Relaxed structures from a DFT study of an N vacancy near the interface of Si3N4 on the polar faces of Al0.25Ga0.75N

They can include metastable forms and reference structures, such as a clean host or a free molecule. Learned potentials proposed many of the starting structures, and made any amorphous part.

A periodic cell (Al20Ga55H21N145Si50, charge -4, net moment 1 μB), relaxed in r2SCAN:
291
Lattice="11.4786 0 0 -0.4415 11.4701 0 -0.3003 -0.2072 23.7841" pbc="T T T"
H 7.249 10.35 0.004
N 10.134 1.155 0.312
N 0.044 6.634 0.538
N 9.167 4.404 0.666
N 6.97 1.978 0.765
N 3.813 2.72 0.833
N 0.719 3.508 0.837
N 6.084 5.025 0.769
N 10.571 9.686 0.831
N 4.269 11.089 0.785
N 3.091 5.814 0.921
N 8.305 7.376 0.923
N 5.233 8.048 0.912
N 2.105 8.934 0.863
N 7.455 10.431 0.988
N 1.557 0.496 1.086
Ga 8.733 2.483 1.26
Al 9.253 10.976 1.331
Ga 6.524 0.284 1.44
Al 0.189 1.672 1.431
Ga 5.679 3.182 1.417
Ga 10.946 4.856 1.431
Ga 1.79 7.063 1.389
Ga 10.149 7.865 1.352
Ga 3.314 0.925 1.5
Ga 2.554 4.103 1.475
Ga 7.84 5.569 1.454
Al 4.752 6.27 1.455
Ga 6.986 8.644 1.548
Ga 3.89 9.341 1.516
Al 0.819 10.228 1.497
N 9.171 10.828 3.228
N 8.748 2.529 3.251
N 10.986 4.85 3.322
N 10.122 7.834 3.3
N 6.529 0.203 3.378
N 3.52 0.957 3.415
N 5.67 3.325 3.363
N 2.639 4.094 3.405
N 7.834 5.553 3.37
N 4.835 6.335 3.372
N 1.758 7.113 3.38
N 3.908 9.32 3.433
N 0.883 10.058 3.364
N 6.939 8.598 3.45
Ga 10.34 1.248 3.607
Ga 7.015 2.013 3.946
Ga 9.236 4.267 3.94
Al 3.057 5.835 3.946
Ga 10.561 9.665 3.933
Ga 1.599 0.591 3.99
Ga 3.912 2.76 4
Ga 0.887 3.312 3.959
Al 6.101 5.058 3.975
Ga -0.015 6.59 3.994
Ga 8.348 7.348 3.97
Al 5.223 8.079 4.02
Al 2.146 8.863 4.015
Ga 7.457 10.428 3.981
Ga 4.348 11.151 4.051
N 10.158 1.253 5.773
N 7.007 1.965 5.913
N 3.927 2.764 5.945
N 9.279 4.315 5.898
N 6.126 5.056 5.862
N 3.025 5.857 5.868
N 8.353 7.372 5.909
N 5.212 8.145 5.899
N 2.197 8.847 5.914
N 10.562 9.654 5.887
N 7.439 10.469 5.933
N 1.754 0.445 5.996
N 0.818 3.576 5.965
N -0.007 6.574 5.952
N 4.401 11.136 6.001
Al 6.571 0.227 6.546
Ga 0.41 1.75 6.526
Ga 8.819 2.485 6.458
Ga 2.596 4.057 6.543
Al 11.014 4.811 6.518
Ga 7.902 5.563 6.49
Ga 4.797 6.338 6.527
Al 1.743 7.102 6.507
Ga 10.132 7.888 6.531
Ga 7.001 8.659 6.508
Al 3.915 9.382 6.541
Ga 9.255 10.969 6.478
Ga 3.493 0.978 6.595
Ga 5.697 3.268 6.552
Ga 0.858 10.142 6.557
N 6.554 0.239 8.446
N 8.775 2.512 8.428
N 11.009 4.811 8.425
N 7.85 5.573 8.425
N 1.746 7.111 8.396
N 6.965 8.643 8.45
N 3.942 9.36 8.43
N 0.428 1.723 8.513
N 5.656 3.31 8.507
N 2.648 4.019 8.509
N 4.844 6.352 8.477
N 10.121 7.923 8.476
N 0.864 10.182 8.526
N 9.24 10.938 8.454
N 3.455 1.031 8.551
Ga 9.216 4.316 9.016
Ga -0.022 6.619 9.034
Ga 8.332 7.377 9.021
Al 5.241 8.126 9.048
Al 1.727 0.466 9.132
Ga 10.108 1.252 9.094
Ga 7.001 2.021 9.123
Ga 0.866 3.526 9.124
Al 6.124 5.068 9.054
Ga 3.044 5.828 9.103
Ga 2.178 8.874 9.134
Ga 7.46 10.436 9.07
Ga 4.329 11.17 9.104
Al 3.933 2.773 9.157
Ga 10.573 9.713 9.181
N 9.208 4.326 10.946
N 6.139 5.083 10.914
N 8.362 7.41 10.932
N 5.226 8.156 10.93
N 1.653 0.451 11.012
N 10.077 1.308 11.036
N 3.931 2.781 11.05
N 2.981 5.861 11.037
N 0.003 6.659 10.96
N 7.462 10.435 11.013
N 4.266 11.108 11.033
N 7.05 2.004 11.095
N 0.837 3.505 11.13
N 2.208 8.829 11.103
N 10.568 9.758 11.202
Ga 10.988 4.872 11.517
Ga 6.481 0.18 11.646
Al 0.369 1.702 11.623
Al 8.799 2.586 11.58
Ga 7.866 5.642 11.559
Ga 4.8 6.334 11.566
Ga 10.116 7.917 11.611
Ga 7.005 8.644 11.578
Al 3.954 9.34 11.647
Al 1.697 7.086 11.686
Ga 3.445 1.001 11.771
Ga 5.693 3.287 11.764
Ga 2.634 4.068 11.798
Ga 0.953 10.154 11.846
Ga 9.148 11.038 11.757
H 0.261 1.481 13.203
H 3.076 0.91 13.268
N 9.029 2.92 13.38
N 5.753 11.073 13.414
N 10.821 5.2 13.451
N 8.111 5.763 13.483
N 4.811 6.36 13.466
N 10.006 7.814 13.512
N 7.012 8.29 13.465
N 5.8 3.808 13.573
N 1.411 7.151 13.558
N 4.036 8.838 13.6
N 2.958 4.321 13.665
H 6.635 4.387 13.679
N 9.096 -0.057 13.773
N 1.522 9.808 13.83
H 0.014 4.53 13.862
Si 9.178 4.541 13.918
Si 8.405 7.402 14.011
H 4.2 9.792 13.96
Si -0.194 6.836 14.117
Si 5.462 7.77 14.053
Si 5.515 1.109 14.241
Si 4.569 4.821 14.157
H 0.457 2.619 14.284
Si 2.393 8.358 14.319
H 9.412 10.943 14.313
Si 8.826 1.669 14.528
Si 7.024 11.072 14.496
N 7.265 1.265 15.04
N 0.568 3.359 14.993
Si 2.204 3.86 15.105
Si 0.888 10.582 15.132
N 1.511 0.776 15.421
N 9.223 4.311 15.588
N 10.665 10.611 15.565
N 3.369 2.68 15.691
N 8.47 7.812 15.732
N 4.59 0.25 15.821
N 10.085 1.806 15.769
N 5.689 7.652 15.769
N 4.666 4.857 15.927
N -0.374 6.77 15.878
N 6.641 10.134 15.868
Si 10.623 3.422 16.004
N 2.813 8.035 16.017
Si -0.112 0.781 16.146
Si 3.055 1.11 16.147
H 9.078 5.108 16.19
N 1.939 5.208 16.266
Si 7.047 8.545 16.332
H 6.361 1.943 16.819
Si 4.558 3.319 16.752
Si 9.815 7.556 16.756
Si 4.37 7.878 16.77
N 1.288 9.992 16.781
Si 5.244 10.783 16.794
Si 0.496 5.713 17.008
Si 3.436 5.349 17.06
Si -0.36 10.172 17.174
N 5.699 2.311 17.513
N 11.058 4.174 17.462
Si 2.522 9.131 17.467
N 4.271 9.479 17.486
H 6.803 6.027 17.703
N 2.6 1.315 17.799
N 10.306 8.884 17.809
N -0.154 0.288 17.879
N 6.846 0.079 18.047
N 3.529 3.951 18.034
N 9.395 6.409 17.951
N 4.034 6.657 17.971
N 7.1 8.703 18.048
H 2.022 0.59 18.192
H 8.752 2.105 18.408
N 0.597 6.707 18.453
Si 7.922 5.975 18.656
Si 7.357 10.317 18.742
Si 2.674 2.705 18.771
Si 10.042 3.854 18.892
Si 5.911 1.255 18.971
N 9.607 2.173 18.956
N 8.337 4.405 19.192
Si 10.559 6.479 19.235
N 2.086 8.815 19.21
Si 10.336 0.659 19.267
N 8.963 10.633 19.361
Si 10.098 9.268 19.505
Si 6.48 8.085 19.599
Si 4.255 6.247 19.683
N 4.958 -0.071 19.811
N 1.282 3.006 19.799
Si 1.593 7.234 19.803
N 10.906 4.939 19.93
N 3.769 2.295 20.006
N 5.409 4.884 20.023
N 2.548 5.821 20.137
N 7.489 6.826 20.122
N 6.37 2.464 20.199
N 9.892 7.742 20.178
N 4.875 7.881 20.156
N 6.602 9.72 20.176
Si 7.09 4.027 20.289
N 2.121 0.293 20.37
Si 1.699 10.038 20.444
Si 1.102 4.617 20.471
N -0.048 9.864 20.473
Si 4.873 3.352 20.61
Si 3.753 0.73 20.651
Si 4.758 9.724 20.658
Si 1.105 1.581 20.89
N 10.962 0.923 20.959
H -0.406 10.693 20.964
Si 8.688 7.356 21.334
N 0.697 7.338 21.419
H 0.159 8.204 21.381
N 3.116 9.859 21.538
Si 7.231 10.085 21.763
N 8.3 0.286 21.895
N 7.334 4.297 22.027
H 7.496 0.835 22.218
N 0.753 4.798 22.183
N 9.537 6.016 22.219
N 8.191 8.742 22.159
N 4.048 0.927 22.331
Si 9.75 1.24 22.318
N 10.082 3.028 22.334
N 4.498 3.627 22.27
N 5.502 10.133 22.264
N 1.642 2.272 22.383
H 5.464 6.116 22.388
Si -0.168 6.22 22.521
Si 8.948 4.386 22.686
Si 5.755 4.729 22.805
Si 4.027 10.82 22.826
Si 3.398 2.398 22.904
Si 0.338 3.316 22.905
H 1.873 8.713 23.626
H 10.262 9.469 23.591
H 7.953 7.326 23.697
H 4.957 7.905 23.676

A periodic cell (Al20Ga55H21N145Si50, charge -4, net moment 1 μB), relaxed in r2SCAN:
291
Lattice="11.4786 0 0 -0.4415 11.4701 0 -0.3003 -0.2072 23.7841" pbc="T T T"
H 7.46 10.34 0.089
N 0.027 6.612 0.525
Al 0.224 1.436 0.584
N 0.694 3.448 0.745
N 9.137 4.383 0.661
N 6.954 1.958 0.825
N 3.78 2.677 0.827
N 6.055 4.993 0.786
N 2.097 8.84 0.843
N 4.273 11.055 0.784
N 1.606 0.318 0.905
N 8.266 7.345 0.935
N 5.199 7.996 0.933
N 10.48 9.677 0.907
N 3.055 5.724 0.966
N 7.453 10.397 1.095
Ga 5.639 3.145 1.44
Ga 10.911 4.794 1.388
Ga 1.762 6.992 1.399
Ga 10.108 7.832 1.374
Ga 6.513 0.254 1.469
Ga 3.274 0.865 1.469
N 10.127 1.213 1.459
Ga 8.689 2.451 1.453
Ga 2.473 4.012 1.478
Ga 7.818 5.535 1.47
Al 4.71 6.214 1.48
Ga 3.86 9.303 1.505
Al 0.787 10.111 1.452
Ga 6.946 8.606 1.576
Al 9.2 10.933 1.648
N 10.862 4.944 3.269
N 10.05 7.826 3.326
N 0.844 9.882 3.315
N 6.46 0.179 3.417
N 3.36 0.893 3.404
N 8.67 2.563 3.401
N 5.56 3.284 3.39
N 2.438 3.974 3.421
N 7.754 5.545 3.388
N 4.759 6.279 3.395
N 1.721 7.037 3.391
N 3.868 9.281 3.43
N 6.881 8.576 3.481
N 9.152 10.812 3.475
Ga 10.519 1.356 3.696
Ga 1.413 0.356 3.922
Al 2.974 5.732 3.934
Ga 6.95 1.994 3.988
Ga 3.782 2.694 3.997
Ga 0.548 3.398 3.958
Ga 9.168 4.286 3.979
Al 6.035 5.015 3.986
Ga -0.073 6.609 3.991
Ga 8.29 7.329 3.987
Al 5.17 8.034 4.026
Al 2.126 8.776 4.008
Ga 10.528 9.616 3.996
Ga 7.397 10.409 4.048
Ga 4.26 11.127 4.044
N 10.119 1.233 5.899
N 9.243 4.317 5.942
N 6.085 5.027 5.877
N 2.98 5.812 5.865
N 8.313 7.354 5.934
N 5.17 8.11 5.911
N 2.162 8.814 5.919
N 10.546 9.619 5.949
N 1.703 0.421 5.979
N 6.954 1.942 5.958
N 3.87 2.728 5.95
N 0.767 3.552 5.998
N -0.046 6.548 5.962
N 7.382 10.44 5.995
N 4.349 11.11 6.004
Ga 8.78 2.473 6.462
Ga 5.642 3.241 6.544
Ga 2.541 4.024 6.534
Al 10.976 4.792 6.547
Ga 7.859 5.548 6.5
Ga 4.748 6.303 6.515
Al 1.706 7.068 6.497
Ga 10.098 7.856 6.548
Ga 6.957 8.63 6.521
Al 3.877 9.352 6.532
Ga 9.218 10.944 6.485
Al 6.52 0.204 6.557
Ga 3.433 0.942 6.582
Ga 0.375 1.723 6.554
Ga 0.834 10.124 6.575
N 7.82 5.562 8.44
N 1.722 7.089 8.394
N 3.918 9.334 8.427
N 6.523 0.219 8.461
N 8.746 2.506 8.453
N 5.623 3.296 8.508
N 2.618 4.005 8.511
N 10.984 4.798 8.455
N 4.815 6.33 8.477
N 10.098 7.902 8.498
N 6.94 8.622 8.47
N 9.211 10.915 8.488
N 3.428 1.007 8.558
N 0.42 1.702 8.563
N 0.85 10.174 8.558
Ga 9.186 4.308 9.02
Al 6.099 5.052 9.037
Ga -0.042 6.604 9.037
Ga 8.309 7.359 9.023
Al 5.218 8.102 9.033
Ga 10.083 1.24 9.086
Ga 6.976 2.006 9.096
Al 3.901 2.759 9.124
Ga 0.843 3.514 9.127
Ga 3.02 5.809 9.091
Ga 2.156 8.85 9.119
Ga 7.432 10.418 9.067
Ga 4.305 11.143 9.081
Al 1.715 0.454 9.162
Ga 10.55 9.697 9.176
N 6.132 5.07 10.908
N 8.353 7.4 10.938
N 5.221 8.133 10.919
N 10.066 1.31 11.047
N 3.913 2.779 11.014
N 9.191 4.33 10.956
N 2.975 5.855 11.035
N -0.004 6.655 10.965
N 7.438 10.433 11.033
N 4.266 11.075 11.016
N 1.676 0.457 11.084
N 7.032 1.998 11.077
N 0.827 3.508 11.144
N 2.199 8.81 11.09
N 10.563 9.761 11.21
Ga 10.973 4.872 11.512
Ga 4.791 6.324 11.543
Ga 6.467 0.182 11.615
Al 0.351 1.715 11.632
Al 8.78 2.589 11.566
Ga 5.681 3.299 11.646
Ga 7.854 5.638 11.576
Ga 10.11 7.914 11.601
Ga 6.999 8.629 11.558
Al 3.942 9.308 11.615
Ga 3.463 0.987 11.72
Al 1.689 7.077 11.676
Ga 9.138 11.038 11.736
Ga 2.625 4.067 11.785
Ga 0.952 10.128 11.841
H 0.231 1.526 13.216
H 3.65 1.064 13.289
N 8.962 2.954 13.372
N 10.814 5.21 13.449
N 4.943 6.281 13.439
N 5.687 11.304 13.44
N 8.096 5.79 13.499
N 10.022 7.826 13.501
N 7.028 8.335 13.459
N 5.682 3.531 13.552
N 2.987 4.337 13.649
N 1.427 7.155 13.552
N 4.084 8.789 13.57
N 9.061 -0.019 13.773
H 6.641 3.725 13.829
N 1.61 9.821 13.786
H 0.011 4.544 13.854
Si 9.165 4.571 13.921
H 4.254 9.743 13.929
Si 8.421 7.431 14.005
Si 5.508 7.73 14.04
Si 4.614 4.771 14.139
Si -0.182 6.847 14.108
H 0.497 2.674 14.261
Si 2.428 8.352 14.303
H 9.382 10.97 14.303
Si 5.557 1.19 14.458
Si 8.842 1.707 14.526
Si 7.007 11.129 14.485
N 0.609 3.394 14.989
N 7.285 1.328 15.105
Si 2.241 3.903 15.101
Si 0.96 10.602 15.074
N 1.585 0.802 15.331
N 10.73 10.634 15.458
N 9.234 4.321 15.591
N 10.137 1.839 15.695
N 3.418 2.724 15.684
N 8.499 7.855 15.719
N 4.652 0.33 15.848
N 5.726 7.675 15.755
N 6.646 10.17 15.835
N 4.744 4.87 15.893
N -0.342 6.797 15.862
Si -0.053 0.809 16.032
Si 10.658 3.456 15.992
N 2.852 8.054 16
Si 3.075 1.161 16.133
H 9.1 5.124 16.19
N 1.999 5.248 16.257
Si 7.076 8.585 16.32
Si 4.623 3.354 16.749
Si 9.849 7.591 16.741
N 1.333 10.028 16.727
Si 4.41 7.92 16.756
Si 5.296 10.822 16.825
H 6.466 2.013 16.861
Si 3.509 5.393 17.034
Si 0.544 5.753 16.996
Si -0.327 10.21 17.09
N -0.378 4.228 17.433
Si 2.548 9.163 17.446
N 4.292 9.527 17.448
N 5.768 2.369 17.521
N -0.106 0.338 17.741
H 6.845 6.077 17.697
N 2.614 1.372 17.762
N 10.348 8.936 17.762
N 9.431 6.453 17.94
N 4.104 6.696 17.95
N 6.881 0.126 18.04
N 3.61 4.004 18.01
N 7.126 8.769 18.031
H 2.071 0.642 18.192
H 8.735 2.203 18.273
N 0.639 6.759 18.43
Si 2.772 2.756 18.74
Si 7.959 6.027 18.657
Si 7.411 10.377 18.738
N 9.611 2.238 18.786
Si 10.065 3.914 18.857
Si 5.94 1.313 18.993
Si 10.381 0.747 19.095
N 8.376 4.465 19.2
Si 10.602 6.528 19.225
N 2.132 8.856 19.182
N 9.028 10.712 19.281
Si 10.152 9.333 19.469
Si 6.547 8.15 19.599
Si 4.313 6.3 19.675
N 5.039 -0.059 19.808
N 1.419 3.097 19.754
Si 1.63 7.286 19.79
N 3.913 2.28 19.913
N 10.963 4.977 19.892
N 5.444 4.923 20.019
N 2.602 5.889 20.115
N 7.536 6.881 20.114
N 4.937 7.944 20.134
N 6.447 2.508 20.215
N 9.929 7.807 20.151
N 6.707 9.777 20.195
N 2.212 0.332 20.309
Si 7.131 4.084 20.302
Si 1.171 4.682 20.443
N 0.009 9.932 20.427
Si 1.761 10.082 20.421
Si 3.834 0.739 20.644
Si 4.93 3.38 20.611
N 11.073 1.059 20.668
Si 4.839 9.77 20.671
Si 1.204 1.646 20.776
H -0.333 10.797 20.858
Si 8.74 7.396 21.335
N 0.721 7.376 21.398
H 0.185 8.242 21.371
N 3.18 9.894 21.517
Si 7.329 10.139 21.807
N 8.54 0.28 22.041
N 7.323 4.362 22.035
N 0.793 4.837 22.142
Si 10.107 1.245 22.183
N 9.557 6.04 22.193
N 8.248 8.764 22.183
N 4.093 0.949 22.321
H 7.78 0.904 22.332
N 1.687 2.31 22.302
N 10.071 3.09 22.258
N 4.5 3.641 22.254
N 5.574 10.194 22.266
H 5.425 6.13 22.423
Si -0.155 6.238 22.508
Si 8.938 4.398 22.685
Si 0.334 3.341 22.819
Si 5.744 4.743 22.826
Si 4.073 10.839 22.832
Si 3.409 2.405 22.894
H 1.874 8.616 23.607
H 7.919 7.288 23.708
H 4.935 7.834 23.697
H 10.037 9.51 23.676

A periodic cell (Al20Ga55H21N145Si50, charge -3), relaxed in r2SCAN:
291
Lattice="11.4786 0 0 -0.4415 11.4701 0 -0.3003 -0.2072 23.7841" pbc="T T T"
H 7.446 10.351 0.016
N 10.135 1.153 0.233
N 0.042 6.653 0.53
N 9.165 4.42 0.654
N 6.977 1.982 0.764
N 0.712 3.516 0.811
N 6.082 5.021 0.787
N 10.573 9.698 0.845
N 4.284 11.084 0.79
N 1.608 0.441 0.945
N 3.807 2.712 0.85
N 8.308 7.379 0.936
N 5.249 8.039 0.935
N 2.131 8.902 0.854
N 3.09 5.785 0.956
N 7.508 10.448 1.017
Al 0.222 1.613 1.266
Ga 8.748 2.487 1.284
Ga 6.552 0.279 1.431
Ga 5.68 3.169 1.437
Ga 10.936 4.868 1.423
Ga 1.791 7.048 1.399
Ga 10.146 7.888 1.374
Al 9.309 11.034 1.42
Ga 3.308 0.902 1.503
Ga 2.53 4.079 1.499
Ga 7.843 5.572 1.473
Al 4.75 6.26 1.48
Ga 3.902 9.331 1.523
Al 0.839 10.201 1.469
Ga 7.005 8.662 1.565
N 8.758 2.545 3.241
N 10.929 4.956 3.302
N 10.104 7.867 3.321
N 0.905 9.95 3.332
N 9.199 10.862 3.285
N 6.52 0.198 3.381
N 3.443 0.923 3.435
N 5.633 3.301 3.386
N 2.537 4.027 3.438
N 7.814 5.558 3.387
N 4.815 6.309 3.396
N 1.763 7.074 3.396
N 3.917 9.305 3.446
Ga 10.744 1.367 3.534
N 6.938 8.604 3.469
Ga 7.044 2.006 3.932
Ga 9.229 4.259 3.935
Al 3.033 5.781 3.948
Ga 10.562 9.695 3.942
Ga 1.528 0.411 4.017
Ga 3.86 2.724 4.01
Ga 0.683 3.408 3.99
Al 6.09 5.036 3.98
Ga -0.032 6.641 3.999
Ga 8.344 7.351 3.976
Al 5.228 8.062 4.024
Al 2.165 8.813 4.016
Ga 7.488 10.449 3.986
Ga 4.336 11.147 4.046
N 10.173 1.245 5.91
N 7.018 1.953 5.923
N 9.283 4.311 5.912
N 6.128 5.038 5.876
N 3.029 5.835 5.882
N 8.355 7.361 5.929
N 5.217 8.122 5.915
N 2.201 8.827 5.932
N 10.58 9.647 5.918
N 1.775 0.419 6.049
N 3.924 2.742 5.968
N 0.823 3.579 6.037
N -0.008 6.568 5.971
N 7.447 10.455 5.955
N 4.41 11.119 6.013
Al 6.584 0.212 6.533
Ga 0.425 1.734 6.538
Ga 8.838 2.474 6.455
Ga 5.703 3.246 6.529
Ga 2.596 4.044 6.548
Al 11.01 4.807 6.538
Ga 7.905 5.55 6.485
Ga 4.799 6.314 6.52
Al 1.744 7.081 6.505
Ga 10.135 7.884 6.529
Ga 7.006 8.651 6.501
Al 3.92 9.362 6.532
Ga 9.266 10.966 6.483
Ga 3.502 0.953 6.602
Ga 0.867 10.126 6.586
N 7.845 5.557 8.441
N 1.749 7.091 8.408
N 3.947 9.328 8.437
N 6.563 0.215 8.455
N 8.78 2.507 8.457
N 5.659 3.286 8.511
N 2.653 4.009 8.533
N 11.004 4.805 8.455
N 4.851 6.318 8.496
N 10.124 7.912 8.492
N 6.966 8.624 8.463
N 9.241 10.915 8.497
N 3.472 1.006 8.588
N 0.457 1.702 8.584
N 0.875 10.177 8.582
Ga 9.213 4.307 9.018
Al 6.131 5.034 9.044
Ga -0.023 6.608 9.031
Ga 8.335 7.359 9.007
Al 5.248 8.09 9.03
Ga 10.118 1.24 9.08
Ga 7.016 2.001 9.078
Al 3.934 2.761 9.122
Ga 0.865 3.519 9.116
Ga 3.046 5.814 9.098
Ga 2.179 8.85 9.125
Ga 7.466 10.41 9.062
Ga 4.344 11.132 9.071
Al 1.751 0.457 9.171
Ga 10.574 9.697 9.181
N 6.147 5.009 10.949
N 8.36 7.386 10.93
N 5.228 8.089 10.927
N 3.928 2.774 11.036
N 9.206 4.317 10.959
N -0.002 6.652 10.966
N 7.453 10.409 11.045
N 4.285 11.044 11.026
N 1.725 0.463 11.137
N 10.086 1.299 11.057
N 7.056 1.979 11.074
N 0.834 3.507 11.148
N 2.982 5.85 11.056
N 2.201 8.804 11.104
N 10.577 9.761 11.228
Ga 10.979 4.871 11.515
Ga 6.494 0.162 11.584
Al 0.367 1.719 11.643
Al 8.803 2.578 11.568
Ga 5.702 3.24 11.635
Ga 7.879 5.625 11.572
Ga 4.801 6.275 11.552
Ga 10.112 7.91 11.601
Ga 7 8.601 11.557
Al 3.946 9.266 11.612
Ga 3.519 0.976 11.694
Al 1.683 7.073 11.683
Ga 9.15 11.032 11.736
Ga 2.611 4.066 11.78
Ga 0.96 10.121 11.862
H 0.229 1.539 13.227
H 3.913 1.181 13.325
N 6.09 -0.036 13.411
N 8.935 2.95 13.382
N 10.79 5.206 13.454
N 8.073 5.776 13.498
N 5.007 6.112 13.457
N 9.99 7.822 13.5
N 6.977 8.283 13.452
N 1.392 7.153 13.559
N 4.06 8.69 13.566
N 5.574 3.161 13.724
N 2.945 4.282 13.663
N 9.004 0.007 13.81
N 1.589 9.835 13.82
H -0.02 4.539 13.866
Si 9.143 4.568 13.925
H 6.541 3.394 13.972
Si 8.392 7.419 14.002
Si 5.488 7.619 14.042
H 4.267 9.626 13.953
Si -0.219 6.843 14.115
Si 4.551 4.658 14.206
H 0.431 2.657 14.281
Si 2.383 8.345 14.318
Si 5.523 1.316 14.381
H 9.308 10.983 14.35
Si 6.94 11.194 14.488
Si 8.805 1.725 14.555
N 0.541 3.385 15.004
N 7.215 1.392 15.115
Si 2.161 3.901 15.118
Si 0.893 10.604 15.103
N 1.513 0.807 15.362
N 10.665 10.644 15.511
N 9.187 4.321 15.596
N 3.354 2.736 15.703
N 8.451 7.862 15.711
N 4.626 0.446 15.761
N 10.074 1.837 15.754
N 5.676 7.657 15.756
N 6.574 10.182 15.792
N 4.695 4.838 15.941
N -0.398 6.792 15.867
Si 10.6 3.455 16.02
N 2.794 8.045 16.009
Si -0.119 0.808 16.11
Si 3.005 1.177 16.141
H 9.036 5.118 16.2
N 1.934 5.255 16.247
Si 7.021 8.593 16.294
Si 9.791 7.586 16.746
N 1.274 10.029 16.746
Si 4.522 3.346 16.831
Si 4.358 7.93 16.751
Si 5.247 10.869 16.775
H 6.388 2.047 16.904
Si 0.481 5.752 17.006
Si 3.429 5.397 17.05
Si -0.381 10.204 17.138
N 4.228 9.576 17.386
N 11.052 4.215 17.458
Si 2.492 9.165 17.454
N 5.676 2.363 17.569
H 6.793 6.053 17.686
N -0.166 0.323 17.83
N 2.57 1.361 17.784
N 10.287 8.92 17.777
N 9.376 6.438 17.937
N 4.04 6.702 17.949
N 6.82 0.128 18.027
N 3.477 4.006 18.044
N 7.058 8.766 18.004
H 2.026 0.622 18.202
H 8.703 2.155 18.449
N 0.583 6.752 18.436
Si 7.904 6.003 18.65
Si 7.335 10.363 18.73
Si 2.652 2.741 18.792
N 9.603 2.213 18.916
Si 10.027 3.894 18.896
Si 5.881 1.287 19.013
Si 10.328 0.698 19.236
N 8.322 4.436 19.191
Si 10.545 6.519 19.227
N 2.08 8.854 19.181
N 8.949 10.676 19.312
Si 10.079 9.307 19.48
Si 6.465 8.128 19.574
Si 4.247 6.278 19.68
N 4.941 -0.05 19.802
N 1.273 3.044 19.8
Si 1.578 7.274 19.796
N 10.9 4.982 19.915
N 3.791 2.308 19.974
N 5.389 4.907 20.012
N 2.539 5.866 20.117
N 7.472 6.872 20.097
N 4.857 7.922 20.123
N 6.371 2.491 20.224
N 9.868 7.785 20.154
N 6.588 9.756 20.155
N 2.109 0.331 20.346
Si 7.079 4.061 20.302
N -0.061 9.904 20.427
Si 1.685 10.076 20.428
Si 1.09 4.659 20.47
Si 4.865 3.377 20.628
Si 3.74 0.748 20.659
Si 4.737 9.747 20.659
N 10.947 0.954 20.917
Si 1.087 1.609 20.888
H -0.423 10.727 20.931
Si 8.673 7.397 21.327
N 0.679 7.376 21.393
H 0.138 8.24 21.36
N 3.095 9.89 21.518
N 8.264 0.33 21.832
Si 7.203 10.126 21.753
N 7.319 4.339 22.028
N 8.171 8.787 22.137
H 7.462 0.885 22.151
N 0.745 4.841 22.17
N 9.525 6.056 22.201
N 5.479 10.153 22.246
N 4.036 0.945 22.33
Si 9.722 1.268 22.28
N 10.072 3.066 22.296
N 4.479 3.644 22.277
N 1.632 2.305 22.368
H 5.433 6.124 22.405
Si -0.181 6.259 22.524
Si 8.939 4.417 22.685
Si 5.74 4.742 22.832
Si 4.013 10.836 22.837
Si 3.383 2.409 22.925
Si 0.325 3.355 22.887
H 1.908 8.674 23.618
H 10.226 9.505 23.607
H 7.956 7.31 23.709
H 4.974 7.886 23.699
